Relaxed structures from a DFT study of C2H4 adsorbed on Si(100)-(2×1), with one NH2 and one H on each dimer, and every NH2 on the same side of the row

They can include metastable forms and reference structures, such as a clean host or a free molecule. Learned potentials proposed many of the starting structures, and made any amorphous part.

A slab (C2H32N4Si56), relaxed in r2SCAN+rVV10 with the first 32 atoms held:
94
Lattice="10.8715 0 0 0 10.8715 0 0 0 32" pbc="T T F"
H 0.806 0.806 5.006
H 6.239 0.804 5
H 1.912 1.912 5.006
H 7.35 1.914 5
H 3.524 3.524 5.006
H 8.957 3.522 5
H 4.63 4.63 5.006
H 10.068 4.632 5
H 0.804 6.239 5
H 6.242 6.242 5.006
H 7.348 7.348 5.006
H 1.914 7.35 5
H 3.522 8.957 5
H 8.959 8.959 5.006
H 4.632 10.068 5
H 10.066 10.066 5.006
Si 0 0 5.928
Si 5.436 0 5.928
Si 2.718 2.718 5.928
Si 8.154 2.718 5.928
Si 0 5.436 5.928
Si 5.436 5.436 5.928
Si 2.718 8.154 5.928
Si 8.154 8.154 5.928
Si 4.077 1.359 7.287
Si 9.513 1.359 7.287
Si 1.359 4.077 7.287
Si 6.795 4.077 7.287
Si 4.077 6.795 7.287
Si 9.513 6.795 7.287
Si 1.359 9.513 7.287
Si 6.795 9.513 7.287
Si 8.131 0.025 8.644
Si 5.459 2.696 8.643
Si 10.848 2.741 8.644
Si 8.177 5.412 8.643
Si 2.696 5.459 8.644
Si 0.022 8.133 8.644
Si 5.413 8.176 8.643
Si 2.739 10.85 8.644
Si 1.356 1.359 9.922
Si 4.08 4.078 9.92
Si 6.795 6.793 9.918
Si 9.514 9.518 9.92
Si 6.796 1.361 10.083
Si 9.51 4.074 10.083
Si 1.359 6.795 10.079
Si 4.077 9.513 10.08
Si -0.001 0.003 11.247
Si 2.721 2.716 11.234
Si 5.442 5.431 11.241
Si 8.157 8.153 11.23
Si 8.161 2.71 11.49
Si 0.006 5.428 11.475
Si 2.724 8.148 11.477
Si 5.442 10.866 11.477
Si 4.008 1.428 12.719
Si 1.452 4.014 12.724
Si 6.727 4.145 12.735
Si 4.168 6.731 12.726
Si 9.444 6.864 12.711
Si 6.888 9.449 12.722
Si 1.293 9.581 12.723
Si 9.602 1.296 12.751
Si 2.214 0.505 13.936
Si 4.921 3.223 13.938
Si 7.647 5.955 13.931
Si 10.368 8.652 13.93
Si 0.534 2.24 13.977
Si 3.238 4.956 13.967
Si 5.955 7.678 13.964
Si 8.677 10.373 13.977
H 2.596 0.128 15.335
H 5.282 2.833 15.337
H 8.046 5.607 15.331
H 10.743 8.268 15.329
N 0.268 2.741 15.624
N 2.93 5.449 15.612
N 5.646 8.17 15.608
N 8.37 10.799 15.639
H 2.423 6.317 15.727
H 5.189 9.065 15.73
H 7.794 0.743 15.808
H 10.622 3.6 15.764
H 8.114 2.984 15.934
H 2.513 4.744 16.209
H 5.194 7.484 16.2
H 8.03 10.042 16.221
H 10.771 2.038 16.254
C 7.761 3.174 16.944
H 7.051 3.984 17.055
H 8.881 1.64 17.859
C 8.18 2.459 17.979
H 7.828 2.66 18.984

A slab (C2H32N4Si56), relaxed in r2SCAN+rVV10 with the first 32 atoms held:
94
Lattice="10.8715 0 0 0 10.8715 0 0 0 32" pbc="T T F"
H 0.806 0.806 5.006
H 6.239 0.804 5
H 1.912 1.912 5.006
H 7.35 1.914 5
H 3.524 3.524 5.006
H 8.957 3.522 5
H 4.63 4.63 5.006
H 10.068 4.632 5
H 0.804 6.239 5
H 6.242 6.242 5.006
H 7.348 7.348 5.006
H 1.914 7.35 5
H 3.522 8.957 5
H 8.959 8.959 5.006
H 4.632 10.068 5
H 10.066 10.066 5.006
Si 0 0 5.928
Si 5.436 0 5.928
Si 2.718 2.718 5.928
Si 8.154 2.718 5.928
Si 0 5.436 5.928
Si 5.436 5.436 5.928
Si 2.718 8.154 5.928
Si 8.154 8.154 5.928
Si 4.077 1.359 7.287
Si 9.513 1.359 7.287
Si 1.359 4.077 7.287
Si 6.795 4.077 7.287
Si 4.077 6.795 7.287
Si 9.513 6.795 7.287
Si 1.359 9.513 7.287
Si 6.795 9.513 7.287
Si 8.131 0.024 8.644
Si 5.457 2.696 8.643
Si 10.849 2.741 8.644
Si 8.177 5.414 8.643
Si 2.695 5.46 8.644
Si 0.022 8.132 8.644
Si 5.412 8.177 8.643
Si 2.74 10.85 8.644
Si 1.359 1.361 9.921
Si 4.076 4.078 9.919
Si 6.793 6.795 9.918
Si 9.513 9.513 9.922
Si 6.794 1.36 10.081
Si 9.514 4.078 10.081
Si 1.357 6.795 10.083
Si 4.074 9.511 10.081
Si 2.719 2.72 11.239
Si 5.44 5.432 11.237
Si 8.153 8.152 11.237
Si 0.006 10.868 11.24
Si 8.16 2.713 11.478
Si 0.006 5.429 11.484
Si 2.722 8.146 11.483
Si 5.439 10.863 11.476
Si 9.605 1.297 12.725
Si 4.008 1.426 12.716
Si 1.453 4.018 12.738
Si 6.728 4.146 12.723
Si 4.167 6.726 12.728
Si 9.438 6.862 12.721
Si 6.881 9.449 12.729
Si 1.291 9.579 12.731
Si 2.21 0.513 13.934
Si 4.932 3.217 13.93
Si 7.641 5.945 13.94
Si 10.351 8.663 13.93
Si 0.519 2.239 13.971
Si 3.252 4.95 13.98
Si 5.949 7.673 13.97
Si 8.671 10.396 13.965
H 2.601 0.151 15.334
H 5.311 2.835 15.329
H 8.024 5.567 15.339
H 10.709 8.284 15.332
N 8.372 0.019 15.611
N 0.206 2.722 15.616
N 2.996 5.417 15.633
N 5.616 8.165 15.612
H 7.862 0.886 15.729
H 10.616 3.613 15.743
H 5.121 9.042 15.715
H 2.536 6.297 15.83
H 10.636 2.029 16.208
H 5.166 7.466 16.192
H 7.97 10.188 16.22
H 2.635 4.707 16.258
H 1.843 9.005 16.507
H 0.307 7.323 17.437
C 2.092 8.439 17.399
C 1.264 7.533 17.901
H 3.046 8.656 17.866
H 1.511 6.972 18.795

A slab (C2H32N4Si56), relaxed in r2SCAN+rVV10 with the first 32 atoms held:
94
Lattice="10.8715 0 0 0 10.8715 0 0 0 32" pbc="T T F"
H 0.806 0.806 5.006
H 6.239 0.804 5
H 1.912 1.912 5.006
H 7.35 1.914 5
H 3.524 3.524 5.006
H 8.957 3.522 5
H 4.63 4.63 5.006
H 10.068 4.632 5
H 0.804 6.239 5
H 6.242 6.242 5.006
H 7.348 7.348 5.006
H 1.914 7.35 5
H 3.522 8.957 5
H 8.959 8.959 5.006
H 4.632 10.068 5
H 10.066 10.066 5.006
Si 0 0 5.928
Si 5.436 0 5.928
Si 2.718 2.718 5.928
Si 8.154 2.718 5.928
Si 0 5.436 5.928
Si 5.436 5.436 5.928
Si 2.718 8.154 5.928
Si 8.154 8.154 5.928
Si 4.077 1.359 7.287
Si 9.513 1.359 7.287
Si 1.359 4.077 7.287
Si 6.795 4.077 7.287
Si 4.077 6.795 7.287
Si 9.513 6.795 7.287
Si 1.359 9.513 7.287
Si 6.795 9.513 7.287
Si 8.132 0.023 8.644
Si 5.458 2.696 8.643
Si 10.849 2.741 8.644
Si 8.177 5.414 8.643
Si 2.695 5.461 8.644
Si 0.022 8.132 8.644
Si 5.413 8.177 8.643
Si 2.74 10.85 8.644
Si 1.36 1.361 9.921
Si 4.078 4.079 9.918
Si 6.795 6.796 9.919
Si 9.514 9.514 9.922
Si 6.795 1.36 10.081
Si 9.514 4.078 10.081
Si 1.358 6.796 10.083
Si 4.075 9.511 10.081
Si 2.72 2.722 11.237
Si 5.442 5.433 11.236
Si 8.156 8.152 11.238
Si 0.008 10.867 11.241
Si 8.162 2.713 11.478
Si 0.006 5.431 11.483
Si 2.724 8.147 11.484
Si 5.442 10.863 11.476
Si 9.606 1.297 12.726
Si 4.011 1.429 12.712
Si 1.454 4.019 12.735
Si 6.73 4.146 12.723
Si 4.17 6.727 12.727
Si 9.44 6.863 12.724
Si 6.884 9.45 12.73
Si 1.294 9.581 12.734
Si 2.213 0.519 13.93
Si 4.933 3.218 13.928
Si 7.643 5.945 13.941
Si 10.356 8.662 13.936
Si 0.52 2.242 13.968
Si 3.252 4.951 13.977
Si 5.952 7.673 13.97
Si 8.674 10.395 13.967
H 2.61 0.17 15.331
H 5.31 2.836 15.327
H 8.025 5.566 15.339
H 10.717 8.279 15.338
N 8.373 0.019 15.613
N 0.21 2.729 15.613
N 2.987 5.422 15.626
N 5.619 8.17 15.61
H 7.863 0.885 15.729
H 10.604 3.613 15.735
H 5.119 9.044 15.708
H 2.591 6.332 15.823
H 10.648 2.034 16.209
H 2.58 4.733 16.245
H 5.174 7.473 16.197
H 7.969 10.188 16.221
H 1.888 9.139 16.485
C 2.267 8.621 17.359
H 0.645 7.291 17.526
H 3.215 8.965 17.759
C 1.599 7.624 17.921
H 1.974 7.106 18.796

A slab (C2H32N4Si56), relaxed in r2SCAN+rVV10 with the first 32 atoms held:
94
Lattice="10.8715 0 0 0 10.8715 0 0 0 32" pbc="T T F"
H 0.806 0.806 5.006
H 6.239 0.804 5
H 1.912 1.912 5.006
H 7.35 1.914 5
H 3.524 3.524 5.006
H 8.957 3.522 5
H 4.63 4.63 5.006
H 10.068 4.632 5
H 0.804 6.239 5
H 6.242 6.242 5.006
H 7.348 7.348 5.006
H 1.914 7.35 5
H 3.522 8.957 5
H 8.959 8.959 5.006
H 4.632 10.068 5
H 10.066 10.066 5.006
Si 0 0 5.928
Si 5.436 0 5.928
Si 2.718 2.718 5.928
Si 8.154 2.718 5.928
Si 0 5.436 5.928
Si 5.436 5.436 5.928
Si 2.718 8.154 5.928
Si 8.154 8.154 5.928
Si 4.077 1.359 7.287
Si 9.513 1.359 7.287
Si 1.359 4.077 7.287
Si 6.795 4.077 7.287
Si 4.077 6.795 7.287
Si 9.513 6.795 7.287
Si 1.359 9.513 7.287
Si 6.795 9.513 7.287
Si 8.131 0.022 8.643
Si 5.457 2.696 8.644
Si 10.849 2.742 8.644
Si 8.178 5.413 8.643
Si 2.694 5.459 8.643
Si 0.023 8.13 8.644
Si 5.414 8.177 8.644
Si 2.74 10.851 8.644
Si 1.36 1.363 9.921
Si 4.074 4.077 9.921
Si 6.797 6.795 9.919
Si 9.514 9.512 9.919
Si 6.794 1.359 10.08
Si 9.514 4.078 10.083
Si 1.358 6.792 10.083
Si 4.076 9.512 10.08
Si 2.719 2.719 11.245
Si 5.439 5.434 11.234
Si 8.16 8.149 11.239
Si 0.004 10.87 11.234
Si 8.161 2.711 11.477
Si 0.008 5.428 11.487
Si 2.724 8.146 11.479
Si 5.441 10.865 11.478
Si 9.606 1.296 12.725
Si 4.009 1.426 12.724
Si 1.45 4.014 12.746
Si 6.726 4.144 12.716
Si 4.171 6.732 12.727
Si 9.446 6.862 12.73
Si 6.887 9.449 12.726
Si 1.29 9.581 12.718
Si 2.212 0.501 13.935
Si 4.934 3.221 13.934
Si 7.642 5.937 13.933
Si 10.363 8.668 13.935
Si 0.522 2.227 13.977
Si 3.253 4.955 13.974
Si 5.963 7.671 13.967
Si 8.673 10.394 13.966
H 2.589 0.12 15.334
H 5.316 2.846 15.333
H 8.007 5.549 15.332
H 10.75 8.308 15.336
N 8.36 0.015 15.609
N 0.212 2.678 15.632
N 2.983 5.45 15.623
N 5.666 8.161 15.617
H 7.894 0.905 15.729
H 5.154 9.026 15.736
H 10.533 3.515 15.779
H 2.474 6.314 15.76
H 10.812 5.859 16.049
H 10.715 1.941 16.222
H 2.599 4.745 16.239
H 5.255 7.453 16.215
H 7.913 10.198 16.202
C 10.664 5.756 17.12
H 9.069 7.125 17.224
H 0.446 5.064 17.64
C 9.724 6.442 17.754
H 9.573 6.345 18.822

A slab (H28N4Si56), relaxed in r2SCAN+rVV10 with the first 32 atoms held:
88
Lattice="10.8715 0 0 0 10.8715 0 0 0 28" pbc="T T F"
H 0.806 0.806 5.006
H 6.239 0.804 5
H 1.912 1.912 5.006
H 7.35 1.914 5
H 3.524 3.524 5.006
H 8.957 3.522 5
H 4.63 4.63 5.006
H 10.068 4.632 5
H 0.804 6.239 5
H 6.242 6.242 5.006
H 7.348 7.348 5.006
H 1.914 7.35 5
H 3.522 8.957 5
H 8.959 8.959 5.006
H 4.632 10.068 5
H 10.066 10.066 5.006
Si 0 0 5.928
Si 5.436 0 5.928
Si 2.718 2.718 5.928
Si 8.154 2.718 5.928
Si 0 5.436 5.928
Si 5.436 5.436 5.928
Si 2.718 8.154 5.928
Si 8.154 8.154 5.928
Si 4.077 1.359 7.287
Si 9.513 1.359 7.287
Si 1.359 4.077 7.287
Si 6.795 4.077 7.287
Si 4.077 6.795 7.287
Si 9.513 6.795 7.287
Si 1.359 9.513 7.287
Si 6.795 9.513 7.287
Si 8.131 0.023 8.643
Si 5.454 2.697 8.644
Si 10.85 2.742 8.645
Si 8.178 5.414 8.643
Si 2.694 5.459 8.645
Si 0.023 8.128 8.642
Si 5.413 8.177 8.644
Si 2.742 10.851 8.644
Si 1.363 1.363 9.921
Si 4.072 4.076 9.925
Si 6.796 6.795 9.919
Si 9.512 9.508 9.915
Si 6.793 1.361 10.078
Si 9.517 4.082 10.084
Si 1.356 6.792 10.083
Si 4.076 9.512 10.082
Si 5.442 5.431 11.235
Si 8.158 8.151 11.239
Si 0.012 10.857 11.225
Si 2.714 2.721 11.254
Si 8.157 2.717 11.472
Si 0.007 5.433 11.493
Si 2.722 8.144 11.478
Si 5.442 10.867 11.477
Si 9.597 1.28 12.693
Si 4.007 1.421 12.724
Si 6.734 4.151 12.726
Si 4.168 6.728 12.72
Si 9.439 6.866 12.732
Si 6.882 9.448 12.727
Si 1.294 9.58 12.725
Si 1.441 4.014 12.76
Si 2.2 0.516 13.931
Si 4.94 3.216 13.929
Si 7.642 5.948 13.949
Si 10.363 8.666 13.939
Si 0.469 2.227 13.957
Si 3.261 4.947 13.974
Si 5.95 7.673 13.966
Si 8.675 10.395 13.96
H 2.579 0.136 15.332
H 5.311 2.845 15.335
H 8.014 5.573 15.348
H 10.739 8.293 15.342
N 10.72 2.681 15.51
N 8.379 0.062 15.597
N 3.03 5.433 15.636
N 5.617 8.175 15.603
H 7.793 0.885 15.681
H 5.134 9.059 15.7
H 2.352 6.16 15.824
H 10.201 1.972 16.014
H 0.42 3.225 16.139
H 5.151 7.484 16.18
H 8.033 10.226 16.235
H 2.952 4.705 16.334
